Relaxed structures: I4/mmm ZrAl3(001) on P63mc BeO(10-10)

3 cells of ZrAl3(001) on 4 of BeO(10-10), with [1-10] along [1-210]; the film is strained by +3.1% and −4.8% in the plane and +0.6% along its normal. The learned potential PET-MAD placed the film on the substrate, for up to three pairs of terminations. DFT then relaxed up to 6 Å on each side of the interface, with the rest of the substrate held and the rest of the film rigid, and the same atoms of each slab alone.

The interface (36 Al, 56 Be, 56 O and 12 Zr atoms), relaxed in r2SCAN+rVV10:
160
Lattice="-5.3774 0 0 -2.6887 -8.7324 0 0 0 44.8" pbc="T T F"
O -5.379 -5.989 6.517
O -2.69 -5.989 6.517
O -5.379 -1.623 6.517
O -2.69 -1.623 6.517
Be -5.379 -4.506 6.74
Be -2.69 -4.506 6.74
Be -5.379 -0.14 6.74
Be -2.69 -0.14 6.74
O -6.724 -8.194 7.217
O -4.035 -8.194 7.217
Be -6.723 -6.535 7.151
Be -4.034 -6.535 7.151
O -4.035 -3.828 7.217
O -1.346 -3.828 7.217
Be -4.034 -2.169 7.151
Be -1.345 -2.169 7.151
O -6.723 -6.01 8.809
O -4.034 -6.01 8.809
Be -6.722 -4.381 8.84
Be -4.033 -4.381 8.84
O -4.034 -1.644 8.809
O -1.345 -1.644 8.809
Be -4.033 -0.015 8.84
Be -1.344 -0.015 8.84
O -5.377 -8.195 9.568
O -2.689 -8.195 9.568
Be -5.378 -6.539 9.561
Be -2.689 -6.539 9.561
O -5.377 -3.829 9.568
O -2.689 -3.829 9.568
Be -5.378 -2.173 9.561
Be -2.689 -2.173 9.561
O -5.377 -6.017 11.122
O -2.689 -6.017 11.122
Be -5.377 -4.366 11.122
Be -2.689 -4.366 11.122
O -5.377 -1.65 11.122
O -2.689 -1.65 11.122
Be -2.689 0 11.122
Be 0 0 11.122
O -6.722 -8.2 11.899
O -4.033 -8.2 11.899
Be -6.722 -6.55 11.899
Be -4.033 -6.55 11.899
O -4.033 -3.833 11.899
O -1.344 -3.833 11.899
Be -4.033 -2.183 11.899
Be -1.344 -2.183 11.899
O -6.722 -6.017 13.451
O -4.033 -6.017 13.451
Be -4.033 -4.366 13.451
Be -1.344 -4.366 13.451
O -4.033 -1.65 13.451
O -1.344 -1.65 13.451
Be -4.033 0 13.451
Be -1.344 0 13.451
O -5.377 -8.2 14.227
O -2.689 -8.2 14.227
Be -5.377 -6.55 14.227
Be -2.689 -6.55 14.227
O -5.377 -3.833 14.227
O -2.689 -3.833 14.227
Be -5.377 -2.183 14.227
Be -2.689 -2.183 14.227
O -5.377 -6.017 15.779
O -2.689 -6.017 15.779
Be -5.377 -4.366 15.779
Be -2.689 -4.366 15.779
O -5.377 -1.65 15.779
O -2.689 -1.65 15.779
Be -2.689 0 15.779
Be 0 0 15.779
O -6.722 -8.2 16.555
O -4.033 -8.2 16.555
Be -6.722 -6.55 16.555
Be -4.033 -6.55 16.555
O -4.033 -3.833 16.555
O -1.344 -3.833 16.555
Be -4.033 -2.183 16.555
Be -1.344 -2.183 16.555
O -6.721 -6.017 18.099
O -4.039 -6.016 18.095
Be -4.033 -4.358 18.106
Be -1.343 -4.357 18.108
O -1.343 -1.651 18.112
O -4.032 -1.646 18.11
Be -4.03 -0.002 18.123
Be -1.343 -0.006 18.121
Be -2.691 -6.565 18.833
O -5.37 -8.201 18.905
O -2.689 -8.204 18.896
Be -5.381 -6.563 18.854
O -5.374 -3.827 18.88
O -2.689 -3.822 18.871
Be -5.373 -2.177 18.887
Be -2.69 -2.176 18.888
O -5.378 -6 20.42
O -2.709 -5.998 20.364
Be -5.38 -4.361 20.444
Be -2.684 -4.361 20.428
Be -8.043 -8.73 20.507
O -2.684 -1.653 20.457
O -5.372 -1.648 20.455
Be -2.696 0 20.519
Be -4.027 -6.561 21.033
Be -6.76 -6.529 21.1
O -6.715 -8.11 21.205
O -4.017 -8.12 21.246
O -4.023 -3.873 21.205
O -1.348 -3.878 21.18
Be -1.341 -2.251 21.194
Be -4.043 -2.237 21.226
Al -4.019 -8.124 23.235
Al -6.715 -4.752 23.189
Al -4.007 -4.162 23.176
Al -6.691 -7.583 23.309
Al -0.83 -1.959 23.589
Al -3.518 -1.562 23.554
Zr -5.07 -6.123 25.258
Zr -2.405 -3.291 25.547
Al -2.373 -6.139 25.555
Al -5.078 -3.205 25.64
Zr -5.104 -0.27 25.557
Al -2.4 -0.34 25.645
Al -6.418 -7.543 27.584
Al -3.731 -7.545 27.595
Al -6.413 -4.724 27.586
Al -3.727 -4.725 27.595
Al -3.743 -1.785 27.624
Al -1.054 -1.766 27.629
Zr -5.073 -6.135 29.654
Zr -2.384 -3.225 29.654
Zr -5.073 -0.314 29.654
Al -2.385 -6.135 29.76
Al -5.074 -3.224 29.76
Al -2.385 -0.313 29.76
Al -6.415 -7.587 31.914
Al -3.728 -7.589 31.916
Al -6.417 -4.679 31.916
Al -3.727 -4.677 31.914
Al -3.728 -1.768 31.916
Al -1.038 -1.766 31.914
Al -5.074 -6.134 34.02
Al -2.385 -3.223 34.02
Al -5.074 -0.312 34.02
Zr -2.384 -6.136 34.179
Zr -5.073 -3.225 34.179
Zr -2.384 -0.314 34.179
Al -6.418 -7.587 36.203
Al -3.729 -7.59 36.203
Al -6.418 -4.679 36.203
Al -3.73 -4.676 36.203
Al -3.729 -1.768 36.203
Al -1.041 -1.765 36.203
Zr -2.389 -6.137 38.163
Zr -5.078 -3.226 38.163
Zr -2.389 -0.315 38.163
Al -5.08 -6.134 38.321
Al -2.391 -3.224 38.321
Al -5.08 -0.313 38.321

The strained slab of I4/mmm ZrAl3(001) alone (36 Al and 12 Zr atoms), relaxed in r2SCAN+rVV10:
48
Lattice="-5.3774 0 0 -2.6887 -8.7324 0 0 0 28" pbc="T T F"
Al -6.361 -7.583 6.546
Al -3.673 -7.583 6.536
Al -6.362 -4.672 6.536
Al -3.672 -4.672 6.546
Al -3.673 -1.761 6.536
Al -0.984 -1.761 6.546
Al -2.328 -6.128 8.633
Al -5.017 -3.217 8.634
Al -2.329 -0.306 8.633
Zr -5.017 -6.128 8.711
Zr -2.328 -3.217 8.711
Zr -5.017 -0.306 8.711
Al -6.361 -7.583 10.774
Al -3.672 -7.583 10.774
Al -6.361 -4.672 10.774
Al -3.672 -4.672 10.774
Al -3.672 -1.762 10.774
Al -0.983 -1.761 10.774
Zr -5.015 -6.128 12.814
Zr -2.326 -3.217 12.814
Zr -5.015 -0.306 12.814
Al -2.327 -6.127 12.921
Al -5.016 -3.216 12.921
Al -2.327 -0.305 12.921
Al -6.357 -7.58 15.074
Al -3.671 -7.582 15.077
Al -6.359 -4.671 15.077
Al -3.669 -4.669 15.074
Al -3.671 -1.76 15.077
Al -0.98 -1.758 15.074
Al -5.016 -6.126 17.18
Al -2.327 -3.216 17.18
Al -5.016 -0.305 17.18
Zr -2.326 -6.128 17.339
Zr -5.015 -3.217 17.339
Zr -2.326 -0.306 17.339
Al -6.361 -7.579 19.363
Al -3.672 -7.582 19.363
Al -6.36 -4.671 19.363
Al -3.672 -4.668 19.363
Al -3.672 -1.76 19.363
Al -0.983 -1.758 19.363
Zr -2.332 -6.129 21.323
Zr -5.02 -3.218 21.323
Zr -2.332 -0.308 21.323
Al -5.022 -6.127 21.481
Al -2.333 -3.216 21.481
Al -5.022 -0.305 21.481

The interface (36 Al, 56 Be, 56 O and 12 Zr atoms), relaxed in r2SCAN+rVV10:
160
Lattice="-5.3774 0 0 -2.6887 -8.7324 0 0 0 46.08" pbc="T T F"
O -5.379 -5.989 7.086
O -2.69 -5.989 7.086
O -5.379 -1.623 7.086
O -2.69 -1.623 7.086
Be -5.379 -4.506 7.309
Be -2.69 -4.506 7.309
Be -5.379 -0.14 7.309
Be -2.69 -0.14 7.309
Be -6.723 -6.535 7.72
Be -4.034 -6.535 7.72
Be -4.034 -2.169 7.72
Be -1.345 -2.169 7.72
O -6.724 -8.194 7.786
O -4.035 -8.194 7.786
O -4.035 -3.828 7.786
O -1.346 -3.828 7.786
O -6.723 -6.01 9.378
O -4.034 -6.01 9.378
Be -6.722 -4.381 9.409
Be -4.033 -4.381 9.409
O -4.034 -1.644 9.378
O -1.345 -1.644 9.378
Be -4.033 -0.015 9.409
Be -1.344 -0.015 9.409
O -5.377 -8.195 10.137
O -2.689 -8.195 10.137
Be -5.378 -6.539 10.13
Be -2.689 -6.539 10.13
O -5.377 -3.829 10.137
O -2.689 -3.829 10.137
Be -5.378 -2.173 10.13
Be -2.689 -2.173 10.13
O -5.377 -6.017 11.691
O -2.689 -6.017 11.691
Be -5.377 -4.366 11.691
Be -2.689 -4.366 11.691
O -5.377 -1.65 11.691
O -2.689 -1.65 11.691
Be -2.689 0 11.691
Be 0 0 11.691
O -6.722 -8.2 12.467
O -4.033 -8.2 12.467
Be -6.722 -6.55 12.467
Be -4.033 -6.55 12.467
O -4.033 -3.833 12.467
O -1.344 -3.833 12.467
Be -4.033 -2.183 12.467
Be -1.344 -2.183 12.467
O -6.722 -6.017 14.02
O -4.033 -6.017 14.02
Be -4.033 -4.366 14.02
Be -1.344 -4.366 14.02
O -4.033 -1.65 14.02
O -1.344 -1.65 14.02
Be -4.033 0 14.02
Be -1.344 0 14.02
O -5.377 -8.2 14.796
O -2.689 -8.2 14.796
Be -5.377 -6.55 14.796
Be -2.689 -6.55 14.796
O -5.377 -3.833 14.796
O -2.689 -3.833 14.796
Be -5.377 -2.183 14.796
Be -2.689 -2.183 14.796
O -5.377 -6.017 16.348
O -2.689 -6.017 16.348
Be -5.377 -4.366 16.348
Be -2.689 -4.366 16.348
O -5.377 -1.65 16.348
O -2.689 -1.65 16.348
Be -2.689 0 16.348
Be 0 0 16.348
O -6.722 -8.2 17.124
O -4.033 -8.2 17.124
Be -6.722 -6.55 17.124
Be -4.033 -6.55 17.124
O -4.033 -3.833 17.124
O -1.344 -3.833 17.124
Be -4.033 -2.183 17.124
Be -1.344 -2.183 17.124
Be -6.713 -8.725 18.667
Be -4.042 -8.725 18.667
O -6.712 -6.016 18.701
O -4.043 -6.016 18.701
Be -6.718 -4.367 18.692
Be -4.037 -4.367 18.692
O -4.032 -1.651 18.666
O -1.346 -1.651 18.666
O -2.689 -8.189 19.391
Be -2.689 -6.545 19.449
O -2.689 -3.835 19.44
Be -5.378 -2.216 19.407
Be -2.689 -2.198 19.418
O -5.377 -8.183 19.461
Be -5.378 -6.551 19.479
O -5.378 -3.853 19.477
O -5.378 -1.642 20.947
Be -5.377 -0.008 20.9
O -2.688 -6.014 21.02
Be -2.689 -4.352 21.044
O -2.689 -1.625 20.974
Be -5.377 -8.731 21.051
Be -5.378 -4.337 21.148
O -5.378 -6.018 21.213
Be -4.044 -2.205 21.63
Be -1.335 -2.206 21.628
O -6.786 -8.238 21.707
O -3.968 -8.236 21.708
Be -6.781 -6.658 21.791
Be -3.974 -6.657 21.788
O -3.993 -3.746 21.757
O -1.386 -3.746 21.759
Zr -2.687 -8.692 23.744
Zr -2.685 -3.165 24.035
Al -2.687 -5.958 24.177
Zr -5.378 -5.868 24.317
Al -5.377 -2.861 24.306
Al -2.685 -0.172 24.269
Al -6.733 -7.443 26.196
Al -4.021 -7.447 26.196
Al -6.726 -4.413 26.229
Al -4.025 -4.417 26.226
Al -4.032 -1.511 26.204
Al -1.342 -1.512 26.203
Zr -5.377 -5.916 28.247
Zr -2.689 -3.007 28.293
Zr -5.377 -0.083 28.314
Al -2.688 -5.916 28.423
Al -5.377 -2.994 28.423
Al -2.688 -0.095 28.404
Al -6.72 -7.37 30.546
Al -4.033 -7.372 30.548
Al -6.722 -4.461 30.548
Al -4.032 -4.459 30.546
Al -4.033 -1.55 30.548
Al -1.343 -1.548 30.546
Al -5.38 -5.915 32.705
Al -2.691 -3.005 32.705
Al -5.38 -0.094 32.705
Zr -2.691 -5.917 32.808
Zr -5.379 -3.006 32.808
Zr -2.691 -0.095 32.808
Al -6.728 -7.372 34.841
Al -4.039 -7.371 34.842
Al -6.728 -4.46 34.842
Al -4.039 -4.462 34.841
Al -1.351 -1.551 34.841
Al -4.039 -1.55 34.842
Zr -2.695 -5.918 36.885
Zr -5.384 -3.007 36.885
Zr -2.695 -0.096 36.885
Al -5.385 -5.917 36.99
Al -2.696 -3.006 36.99
Al -5.385 -0.095 36.99
Al -6.728 -7.37 39.104
Al -4.037 -7.373 39.1
Al -6.726 -4.462 39.1
Al -4.039 -4.46 39.104
Al -4.037 -1.551 39.1
Al -1.351 -1.549 39.104

The strained slab of I4/mmm ZrAl3(001) alone (36 Al and 12 Zr atoms), relaxed in r2SCAN+rVV10:
48
Lattice="-5.3774 0 0 -2.6887 -8.7324 0 0 0 28" pbc="T T F"
Al -2.694 -5.971 6.434
Al -5.383 -3.06 6.433
Al -2.694 -0.149 6.433
Zr -5.383 -5.971 6.635
Zr -2.694 -3.06 6.635
Zr -5.383 -0.149 6.635
Al -6.727 -7.426 8.6
Al -4.039 -7.426 8.604
Al -6.727 -4.515 8.604
Al -4.039 -4.515 8.6
Al -4.039 -1.605 8.604
Al -1.35 -1.605 8.6
Zr -5.383 -5.971 10.649
Zr -2.694 -3.06 10.649
Zr -5.383 -0.149 10.649
Al -2.694 -5.971 10.784
Al -5.383 -3.06 10.784
Al -2.694 -0.149 10.784
Al -6.725 -7.425 12.924
Al -4.039 -7.427 12.926
Al -6.727 -4.516 12.926
Al -4.037 -4.514 12.924
Al -4.039 -1.605 12.926
Al -1.348 -1.603 12.924
Al -5.385 -5.97 15.082
Al -2.697 -3.06 15.082
Al -5.385 -0.149 15.082
Zr -2.696 -5.972 15.186
Zr -5.384 -3.061 15.186
Zr -2.696 -0.15 15.186
Al -6.733 -7.427 17.219
Al -4.044 -7.426 17.22
Al -6.733 -4.515 17.22
Al -4.045 -4.516 17.219
Al -4.044 -1.605 17.22
Al -1.356 -1.606 17.219
Zr -2.7 -5.973 19.263
Zr -5.389 -3.062 19.263
Zr -2.7 -0.151 19.263
Al -5.39 -5.972 19.368
Al -2.701 -3.061 19.368
Al -5.39 -0.15 19.368
Al -6.733 -7.425 21.482
Al -4.042 -7.428 21.478
Al -6.731 -4.517 21.478
Al -4.045 -4.514 21.482
Al -4.042 -1.606 21.478
Al -1.356 -1.604 21.482
